Relaxed surfaces of SrCa3C12Zr16N8 (R-3m)

Miller indices refer to the conventional cell with roughly a = 3.3 Å, c = 166.1 Å. A slab's termination, or an adsorbate's site, needn't be the most stable one. Unless it was free, the lattice is the bulk crystal's, which may come from another functional.

A (0001) slab (24 C, 6 Ca, 16 N, 2 Sr and 32 Zr atoms), relaxed in r2SCAN:
80
Lattice="3.3285 0 0 0 5.7652 0 0 0 70.7996" pbc="T T F"
Sr 0 0.097 7.925
N 1.664 4.889 9.426
N 0 1.842 9.607
Zr 0 3.771 10.558
Zr 1.664 0.967 10.688
C 1.664 2.903 12.01
C 0 5.746 12.088
Zr 0 1.915 13.402
Zr 1.664 4.797 13.366
C 1.664 0.969 14.758
C 0 3.834 14.77
Zr 1.664 2.884 16.117
Zr 0 5.761 16.121
C 0 1.919 17.488
C 1.664 4.806 17.479
Zr 1.664 0.962 18.843
Zr 0 3.843 18.847
C 1.664 2.884 20.204
C 0 5.764 20.207
Zr 0 1.923 21.569
Zr 1.664 4.806 21.568
C 1.664 0.962 22.929
C 0 3.843 22.93
Zr 0 0.003 24.294
Zr 1.664 2.885 24.294
C 0 1.922 25.656
C 1.664 4.805 25.656
Zr 1.664 0.964 27.037
Zr 0 3.846 27.037
N 0 0 28.227
N 1.664 2.883 28.226
Ca 0 1.922 29.819
Ca 1.664 4.805 29.819
N 1.664 0.961 31.409
N 0 3.844 31.41
Zr 0 0 32.608
Zr 1.664 2.883 32.608
N 0 1.922 33.806
N 1.664 4.804 33.805
Ca 1.664 0.961 35.4
Ca 0 3.843 35.4
N 0 0 36.994
N 1.664 2.882 36.994
Zr 0 1.921 38.192
Zr 1.664 4.804 38.192
N 1.664 0.961 39.39
N 0 3.843 39.39
Ca 1.664 2.882 40.981
Ca 0 5.764 40.981
N 0 1.922 42.573
N 1.664 4.804 42.573
Zr 1.664 0.958 43.763
Zr 0 3.841 43.763
C 0 0 45.143
C 1.664 2.882 45.143
Zr 0 1.919 46.506
Zr 1.664 4.802 46.506
C 1.664 0.96 47.871
C 0 3.844 47.87
Zr 1.664 2.881 49.232
Zr 0 5.764 49.231
C 0 1.922 50.593
C 1.664 4.803 50.596
Zr 1.664 0.96 51.956
Zr 0 3.844 51.952
C 0 0.002 53.312
C 1.664 2.881 53.321
Zr 0 1.926 54.679
Zr 1.664 4.803 54.682
C 1.664 0.953 56.041
C 0 3.853 56.03
Zr 0 0.007 57.397
Zr 1.664 2.89 57.434
C 0 1.941 58.712
C 1.664 4.784 58.789
Zr 1.664 0.955 60.111
Zr 0 3.916 60.242
N 0 0.079 61.193
N 1.664 2.797 61.373
Sr 0 1.825 62.875

A (0001) slab (12 C, 3 Ca, 8 N, 1 Sr and 16 Zr atoms), relaxed in r2SCAN with the first 33 atoms held:
40
Lattice="3.3285 0 0 -1.6643 2.8826 0 0 0 69.0228" pbc="T T F"
C 0 1.922 12.991
Zr 1.664 0.961 14.352
C 0 0 15.712
Zr 0 1.922 17.072
C 1.664 0.961 18.433
Zr 0 0 19.792
C 0 1.922 21.155
Zr 1.664 0.961 22.517
C 0 0 23.88
Zr 0 1.922 25.259
N 1.664 0.961 26.449
Ca 0 0 28.041
N 0 1.922 29.632
Zr 1.664 0.961 30.831
N 0 0 32.028
Ca 0 1.922 33.623
N 1.664 0.961 35.218
Zr 0 0 36.415
N 0 1.922 37.613
Ca 1.664 0.961 39.205
N 0 0 40.797
Zr 0 1.922 41.987
C 1.664 0.961 43.366
Zr 0 0 44.729
C 0 1.922 46.091
Zr 1.664 0.961 47.454
C 0 0 48.813
Zr 0 1.922 50.174
C 1.664 0.961 51.533
Zr 0 0 52.894
C 0 1.922 54.255
Zr 1.664 0.961 55.618
C 0 0 56.979
N 0 0 7.968
Zr 0 1.922 8.721
C 1.664 0.961 10.369
Zr 0 0 11.567
Zr 0 1.922 58.295
N 1.664 0.961 59.605
Sr 0 0 61.162

A (0001) slab (24 C, 6 Ca, 16 N, 2 Sr and 32 Zr atoms), relaxed in RPBE:
80
Lattice="3.3491 0 0 0 5.8009 0 0 0 71.2044" pbc="T T F"
Sr 0 0.089 7.93
N 1.675 4.909 9.433
N 0 1.852 9.62
Zr 0 3.788 10.593
Zr 1.675 0.969 10.716
C 1.675 2.913 12.042
C 0 5.773 12.117
Zr 0 1.922 13.445
Zr 1.675 4.823 13.408
C 1.675 0.968 14.801
C 0 3.852 14.811
Zr 1.675 2.898 16.169
Zr 0 5.792 16.173
C 0 1.927 17.541
C 1.675 4.831 17.533
Zr 1.675 0.964 18.903
Zr 0 3.863 18.907
C 1.675 2.897 20.269
C 0 5.796 20.271
Zr 0 1.931 21.638
Zr 1.675 4.832 21.637
C 1.675 0.964 23.005
C 0 3.864 23.005
Zr 1.675 2.899 24.373
Zr 0 5.8 24.373
C 0 1.931 25.742
C 1.675 4.831 25.742
Zr 1.675 0.966 27.127
Zr 0 3.867 27.126
N 1.675 2.898 28.33
N 0 5.799 28.33
Ca 0 1.932 29.947
Ca 1.675 4.833 29.947
N 1.675 0.966 31.562
N 0 3.866 31.562
Zr 1.675 2.9 32.773
Zr 0 5.8 32.773
N 0 1.933 33.983
N 1.675 4.833 33.983
Ca 1.675 0.967 35.602
Ca 0 3.867 35.602
N 0 0.001 37.221
N 1.675 2.901 37.221
Zr 0 1.934 38.431
Zr 1.675 4.835 38.431
N 1.675 0.968 39.642
N 0 3.868 39.642
Ca 0 0.001 41.257
Ca 1.675 2.902 41.257
N 0 1.936 42.874
N 1.675 4.837 42.874
Zr 1.675 0.968 44.078
Zr 0 3.868 44.078
C 0 0.003 45.463
C 1.675 2.903 45.462
Zr 0 1.935 46.832
Zr 1.675 4.836 46.832
C 1.675 0.97 48.2
C 0 3.871 48.199
Zr 0 0.002 49.567
Zr 1.675 2.903 49.567
C 0 1.938 50.933
C 1.675 4.837 50.935
Zr 1.675 0.97 52.301
Zr 0 3.872 52.297
C 0 0.007 53.663
C 1.675 2.904 53.672
Zr 0 1.942 55.032
Zr 1.675 4.837 55.036
C 1.675 0.966 56.404
C 0 3.882 56.393
Zr 0 0.011 57.759
Zr 1.675 2.912 57.797
C 0 1.962 59.087
C 1.675 4.821 59.162
Zr 1.675 0.965 60.489
Zr 0 3.946 60.611
N 0 0.081 61.584
N 1.675 2.825 61.771
Sr 0 1.844 63.274

A (0001) slab with N added as an adsorbate (48 C, 12 Ca, 33 N, 4 Sr and 64 Zr atoms), relaxed in RPBE with the first 150 atoms held:
161
Lattice="3.3491 5.8009 0 -3.3491 5.8009 0 0 0 71.2044" pbc="T T F"
Sr 0 0.089 6.68
Sr 0 5.89 6.68
N -1.675 4.909 8.183
N 1.675 4.909 8.183
N 0 1.852 8.37
N 0 7.653 8.37
Zr 0 3.788 9.343
Zr 0 9.589 9.343
Zr -1.675 6.77 9.466
Zr 1.675 6.77 9.466
C -1.675 2.913 10.792
C 1.675 2.913 10.792
C 0 5.773 10.867
C 0 11.574 10.867
Zr 0 1.922 12.195
Zr -1.675 4.823 12.158
Zr 1.675 4.823 12.158
Zr 0 7.723 12.195
C 0 3.852 13.561
C -1.675 6.769 13.551
C 1.675 6.769 13.551
C 0 9.653 13.561
Zr 0 5.792 14.923
Zr -1.675 8.698 14.919
Zr 1.675 8.698 14.919
Zr 0 11.593 14.923
C 0 1.927 16.291
C -1.675 4.831 16.283
C 1.675 4.831 16.283
C 0 7.728 16.291
Zr 0 3.863 17.657
Zr -1.675 6.765 17.653
Zr 1.675 6.765 17.653
Zr 0 9.664 17.657
C 0 5.796 19.021
C -1.675 8.698 19.019
C 1.675 8.698 19.019
C 0 11.597 19.021
Zr 0 1.931 20.388
Zr -1.675 4.832 20.387
Zr 1.675 4.832 20.387
Zr 0 7.732 20.388
C 0 3.864 21.755
C -1.675 6.765 21.755
C 1.675 6.765 21.755
C 0 9.665 21.755
Zr 0 -0.001 23.123
Zr 0 5.8 23.123
Zr -1.675 8.7 23.123
Zr 1.675 8.7 23.123
C 0 1.931 24.492
C -1.675 4.831 24.492
C 1.675 4.831 24.492
C 0 7.732 24.492
Zr 0 3.867 25.876
Zr -1.675 6.767 25.877
Zr 1.675 6.767 25.877
Zr 0 9.668 25.876
N 0 5.799 27.08
N -1.675 8.699 27.08
N 1.675 8.699 27.08
N 0 11.599 27.08
Ca 0 1.932 28.697
Ca -1.675 4.833 28.697
Ca 1.675 4.833 28.697
Ca 0 7.733 28.697
N 0 3.866 30.312
N -1.675 6.767 30.312
N 1.675 6.767 30.312
N 0 9.667 30.312
Zr 0 -0.001 31.523
Zr -1.675 2.9 31.523
Zr 1.675 2.9 31.523
Zr 0 5.8 31.523
N 0 1.933 32.733
N -1.675 4.833 32.733
N 1.675 4.833 32.733
N 0 7.734 32.733
Ca 0 3.867 34.352
Ca -1.675 6.768 34.352
Ca 1.675 6.768 34.352
Ca 0 9.668 34.352
N 0 0.001 35.971
N -1.675 2.901 35.971
N 1.675 2.901 35.971
N 0 5.801 35.971
Zr 0 1.934 37.181
Zr -1.675 4.835 37.181
Zr 1.675 4.835 37.181
Zr 0 7.735 37.181
N 0 3.868 38.392
N -1.675 6.769 38.392
N 1.675 6.769 38.392
N 0 9.669 38.392
Ca 0 0.001 40.007
Ca -1.675 2.902 40.007
Ca 1.675 2.902 40.007
Ca 0 5.802 40.007
N 0 1.936 41.624
N -1.675 4.837 41.624
N 1.675 4.837 41.624
N 0 7.737 41.624
Zr 0 3.868 42.828
Zr -1.675 6.769 42.828
Zr 1.675 6.769 42.828
Zr 0 9.669 42.828
C 0 0.003 44.213
C -1.675 2.903 44.212
C 1.675 2.903 44.212
C 0 5.804 44.213
Zr 0 1.935 45.582
Zr -1.675 4.836 45.582
Zr 1.675 4.836 45.582
Zr 0 7.736 45.582
C 0 3.871 46.949
C -1.675 6.771 46.95
C 1.675 6.771 46.95
C 0 9.672 46.949
Zr 0 0.002 48.317
Zr -1.675 2.903 48.317
Zr 1.675 2.903 48.317
Zr 0 5.803 48.317
C 0 1.938 49.683
C -1.675 4.837 49.685
C 1.675 4.837 49.685
C 0 7.739 49.683
Zr 0 3.872 51.047
Zr 0 9.672 51.047
Zr -1.675 6.771 51.051
Zr 1.675 6.771 51.051
C 0 0.007 52.413
C -1.675 2.904 52.422
C 1.675 2.904 52.422
C 0 5.808 52.413
Zr 0 1.942 53.782
Zr -1.675 4.837 53.786
Zr 1.675 4.837 53.786
Zr 0 7.743 53.782
C 0 3.882 55.143
C 0 9.683 55.143
C -1.675 6.767 55.154
C 1.675 6.767 55.154
Zr 0 0.011 56.509
Zr -1.675 2.912 56.547
Zr 1.675 2.912 56.547
Zr 0 5.812 56.509
C 0 1.962 57.837
C 0 7.762 57.837
C -1.675 4.821 57.912
C 1.675 4.821 57.912
Zr -1.598 6.806 59.201
Zr 1.596 6.807 59.2
Zr 0 3.921 59.313
Zr 0 9.698 59.271
N 0 5.95 60.337
N -1.591 2.81 60.457
N 1.59 2.81 60.457
N 0.003 0.008 60.66
N -0.001 10.629 61.43
Sr -0.002 8.015 62.029
Sr 0.001 2.058 62.124

A (0001) slab with N added as an adsorbate (48 C, 12 Ca, 33 N, 4 Sr and 64 Zr atoms), relaxed in RPBE with the first 150 atoms held:
161
Lattice="3.3491 5.8009 0 -3.3491 5.8009 0 0 0 71.2044" pbc="T T F"
Sr 0 0.089 6.68
Sr 0 5.89 6.68
N -1.675 4.909 8.183
N 1.675 4.909 8.183
N 0 1.852 8.37
N 0 7.653 8.37
Zr 0 3.788 9.343
Zr 0 9.589 9.343
Zr -1.675 6.77 9.466
Zr 1.675 6.77 9.466
C -1.675 2.913 10.792
C 1.675 2.913 10.792
C 0 5.773 10.867
C 0 11.574 10.867
Zr 0 1.922 12.195
Zr -1.675 4.823 12.158
Zr 1.675 4.823 12.158
Zr 0 7.723 12.195
C 0 3.852 13.561
C -1.675 6.769 13.551
C 1.675 6.769 13.551
C 0 9.653 13.561
Zr 0 5.792 14.923
Zr -1.675 8.698 14.919
Zr 1.675 8.698 14.919
Zr 0 11.593 14.923
C 0 1.927 16.291
C -1.675 4.831 16.283
C 1.675 4.831 16.283
C 0 7.728 16.291
Zr 0 3.863 17.657
Zr -1.675 6.765 17.653
Zr 1.675 6.765 17.653
Zr 0 9.664 17.657
C 0 5.796 19.021
C -1.675 8.698 19.019
C 1.675 8.698 19.019
C 0 11.597 19.021
Zr 0 1.931 20.388
Zr -1.675 4.832 20.387
Zr 1.675 4.832 20.387
Zr 0 7.732 20.388
C 0 3.864 21.755
C -1.675 6.765 21.755
C 1.675 6.765 21.755
C 0 9.665 21.755
Zr 0 -0.001 23.123
Zr 0 5.8 23.123
Zr -1.675 8.7 23.123
Zr 1.675 8.7 23.123
C 0 1.931 24.492
C -1.675 4.831 24.492
C 1.675 4.831 24.492
C 0 7.732 24.492
Zr 0 3.867 25.876
Zr -1.675 6.767 25.877
Zr 1.675 6.767 25.877
Zr 0 9.668 25.876
N 0 5.799 27.08
N -1.675 8.699 27.08
N 1.675 8.699 27.08
N 0 11.599 27.08
Ca 0 1.932 28.697
Ca -1.675 4.833 28.697
Ca 1.675 4.833 28.697
Ca 0 7.733 28.697
N 0 3.866 30.312
N -1.675 6.767 30.312
N 1.675 6.767 30.312
N 0 9.667 30.312
Zr 0 -0.001 31.523
Zr -1.675 2.9 31.523
Zr 1.675 2.9 31.523
Zr 0 5.8 31.523
N 0 1.933 32.733
N -1.675 4.833 32.733
N 1.675 4.833 32.733
N 0 7.734 32.733
Ca 0 3.867 34.352
Ca -1.675 6.768 34.352
Ca 1.675 6.768 34.352
Ca 0 9.668 34.352
N 0 0.001 35.971
N -1.675 2.901 35.971
N 1.675 2.901 35.971
N 0 5.801 35.971
Zr 0 1.934 37.181
Zr -1.675 4.835 37.181
Zr 1.675 4.835 37.181
Zr 0 7.735 37.181
N 0 3.868 38.392
N -1.675 6.769 38.392
N 1.675 6.769 38.392
N 0 9.669 38.392
Ca 0 0.001 40.007
Ca -1.675 2.902 40.007
Ca 1.675 2.902 40.007
Ca 0 5.802 40.007
N 0 1.936 41.624
N -1.675 4.837 41.624
N 1.675 4.837 41.624
N 0 7.737 41.624
Zr 0 3.868 42.828
Zr -1.675 6.769 42.828
Zr 1.675 6.769 42.828
Zr 0 9.669 42.828
C 0 0.003 44.213
C -1.675 2.903 44.212
C 1.675 2.903 44.212
C 0 5.804 44.213
Zr 0 1.935 45.582
Zr -1.675 4.836 45.582
Zr 1.675 4.836 45.582
Zr 0 7.736 45.582
C 0 3.871 46.949
C -1.675 6.771 46.95
C 1.675 6.771 46.95
C 0 9.672 46.949
Zr 0 0.002 48.317
Zr -1.675 2.903 48.317
Zr 1.675 2.903 48.317
Zr 0 5.803 48.317
C 0 1.938 49.683
C -1.675 4.837 49.685
C 1.675 4.837 49.685
C 0 7.739 49.683
Zr 0 3.872 51.047
Zr 0 9.672 51.047
Zr -1.675 6.771 51.051
Zr 1.675 6.771 51.051
C 0 0.007 52.413
C -1.675 2.904 52.422
C 1.675 2.904 52.422
C 0 5.808 52.413
Zr 0 1.942 53.782
Zr -1.675 4.837 53.786
Zr 1.675 4.837 53.786
Zr 0 7.743 53.782
C 0 3.882 55.143
C 0 9.683 55.143
C -1.675 6.767 55.154
C 1.675 6.767 55.154
Zr 0 0.011 56.509
Zr -1.675 2.912 56.547
Zr 1.675 2.912 56.547
Zr 0 5.812 56.509
C 0 1.962 57.837
C 0 7.762 57.837
C -1.675 4.821 57.912
C 1.675 4.821 57.912
Zr -1.675 6.744 59.22
Zr 1.675 6.753 59.224
Zr 0.063 3.949 59.35
Zr -0.063 9.75 59.35
N -0.013 0.062 60.305
N 0.013 5.863 60.305
N -1.675 8.616 60.494
N 1.675 8.645 60.604
N -1.675 3.278 61.872
Sr 0.082 1.669 62.1
Sr -0.082 7.47 62.1

A (0001) slab with N added as an adsorbate (48 C, 12 Ca, 33 N, 4 Sr and 64 Zr atoms), relaxed in RPBE with the first 150 atoms held:
161
Lattice="3.3491 5.8009 0 -3.3491 5.8009 0 0 0 71.2044" pbc="T T F"
Sr 0 0.089 6.68
Sr 0 5.89 6.68
N -1.675 4.909 8.183
N 1.675 4.909 8.183
N 0 1.852 8.37
N 0 7.653 8.37
Zr 0 3.788 9.343
Zr 0 9.589 9.343
Zr -1.675 6.77 9.466
Zr 1.675 6.77 9.466
C -1.675 2.913 10.792
C 1.675 2.913 10.792
C 0 5.773 10.867
C 0 11.574 10.867
Zr 0 1.922 12.195
Zr -1.675 4.823 12.158
Zr 1.675 4.823 12.158
Zr 0 7.723 12.195
C 0 3.852 13.561
C -1.675 6.769 13.551
C 1.675 6.769 13.551
C 0 9.653 13.561
Zr 0 5.792 14.923
Zr -1.675 8.698 14.919
Zr 1.675 8.698 14.919
Zr 0 11.593 14.923
C 0 1.927 16.291
C -1.675 4.831 16.283
C 1.675 4.831 16.283
C 0 7.728 16.291
Zr 0 3.863 17.657
Zr -1.675 6.765 17.653
Zr 1.675 6.765 17.653
Zr 0 9.664 17.657
C 0 5.796 19.021
C -1.675 8.698 19.019
C 1.675 8.698 19.019
C 0 11.597 19.021
Zr 0 1.931 20.388
Zr -1.675 4.832 20.387
Zr 1.675 4.832 20.387
Zr 0 7.732 20.388
C 0 3.864 21.755
C -1.675 6.765 21.755
C 1.675 6.765 21.755
C 0 9.665 21.755
Zr 0 -0.001 23.123
Zr 0 5.8 23.123
Zr -1.675 8.7 23.123
Zr 1.675 8.7 23.123
C 0 1.931 24.492
C -1.675 4.831 24.492
C 1.675 4.831 24.492
C 0 7.732 24.492
Zr 0 3.867 25.876
Zr -1.675 6.767 25.877
Zr 1.675 6.767 25.877
Zr 0 9.668 25.876
N 0 5.799 27.08
N -1.675 8.699 27.08
N 1.675 8.699 27.08
N 0 11.599 27.08
Ca 0 1.932 28.697
Ca -1.675 4.833 28.697
Ca 1.675 4.833 28.697
Ca 0 7.733 28.697
N 0 3.866 30.312
N -1.675 6.767 30.312
N 1.675 6.767 30.312
N 0 9.667 30.312
Zr 0 -0.001 31.523
Zr -1.675 2.9 31.523
Zr 1.675 2.9 31.523
Zr 0 5.8 31.523
N 0 1.933 32.733
N -1.675 4.833 32.733
N 1.675 4.833 32.733
N 0 7.734 32.733
Ca 0 3.867 34.352
Ca -1.675 6.768 34.352
Ca 1.675 6.768 34.352
Ca 0 9.668 34.352
N 0 0.001 35.971
N -1.675 2.901 35.971
N 1.675 2.901 35.971
N 0 5.801 35.971
Zr 0 1.934 37.181
Zr -1.675 4.835 37.181
Zr 1.675 4.835 37.181
Zr 0 7.735 37.181
N 0 3.868 38.392
N -1.675 6.769 38.392
N 1.675 6.769 38.392
N 0 9.669 38.392
Ca 0 0.001 40.007
Ca -1.675 2.902 40.007
Ca 1.675 2.902 40.007
Ca 0 5.802 40.007
N 0 1.936 41.624
N -1.675 4.837 41.624
N 1.675 4.837 41.624
N 0 7.737 41.624
Zr 0 3.868 42.828
Zr -1.675 6.769 42.828
Zr 1.675 6.769 42.828
Zr 0 9.669 42.828
C 0 0.003 44.213
C -1.675 2.903 44.212
C 1.675 2.903 44.212
C 0 5.804 44.213
Zr 0 1.935 45.582
Zr -1.675 4.836 45.582
Zr 1.675 4.836 45.582
Zr 0 7.736 45.582
C 0 3.871 46.949
C -1.675 6.771 46.95
C 1.675 6.771 46.95
C 0 9.672 46.949
Zr 0 0.002 48.317
Zr -1.675 2.903 48.317
Zr 1.675 2.903 48.317
Zr 0 5.803 48.317
C 0 1.938 49.683
C -1.675 4.837 49.685
C 1.675 4.837 49.685
C 0 7.739 49.683
Zr 0 3.872 51.047
Zr 0 9.672 51.047
Zr -1.675 6.771 51.051
Zr 1.675 6.771 51.051
C 0 0.007 52.413
C -1.675 2.904 52.422
C 1.675 2.904 52.422
C 0 5.808 52.413
Zr 0 1.942 53.782
Zr -1.675 4.837 53.786
Zr 1.675 4.837 53.786
Zr 0 7.743 53.782
C 0 3.882 55.143
C 0 9.683 55.143
C -1.675 6.767 55.154
C 1.675 6.767 55.154
Zr 0 0.011 56.509
Zr -1.675 2.912 56.547
Zr 1.675 2.912 56.547
Zr 0 5.812 56.509
C 0 1.962 57.837
C 0 7.762 57.837
C -1.675 4.821 57.912
C 1.675 4.821 57.912
Zr 0 3.8 59.237
Zr -1.75 6.815 59.221
Zr 1.75 6.815 59.221
Zr 0 9.677 59.151
N 0 0.04 60.439
N -1.648 2.87 60.458
N 1.648 2.87 60.458
N 0 5.771 60.79
N 0 5.844 61.969
Sr 0 1.917 62.086
Sr 0 9.638 62.174
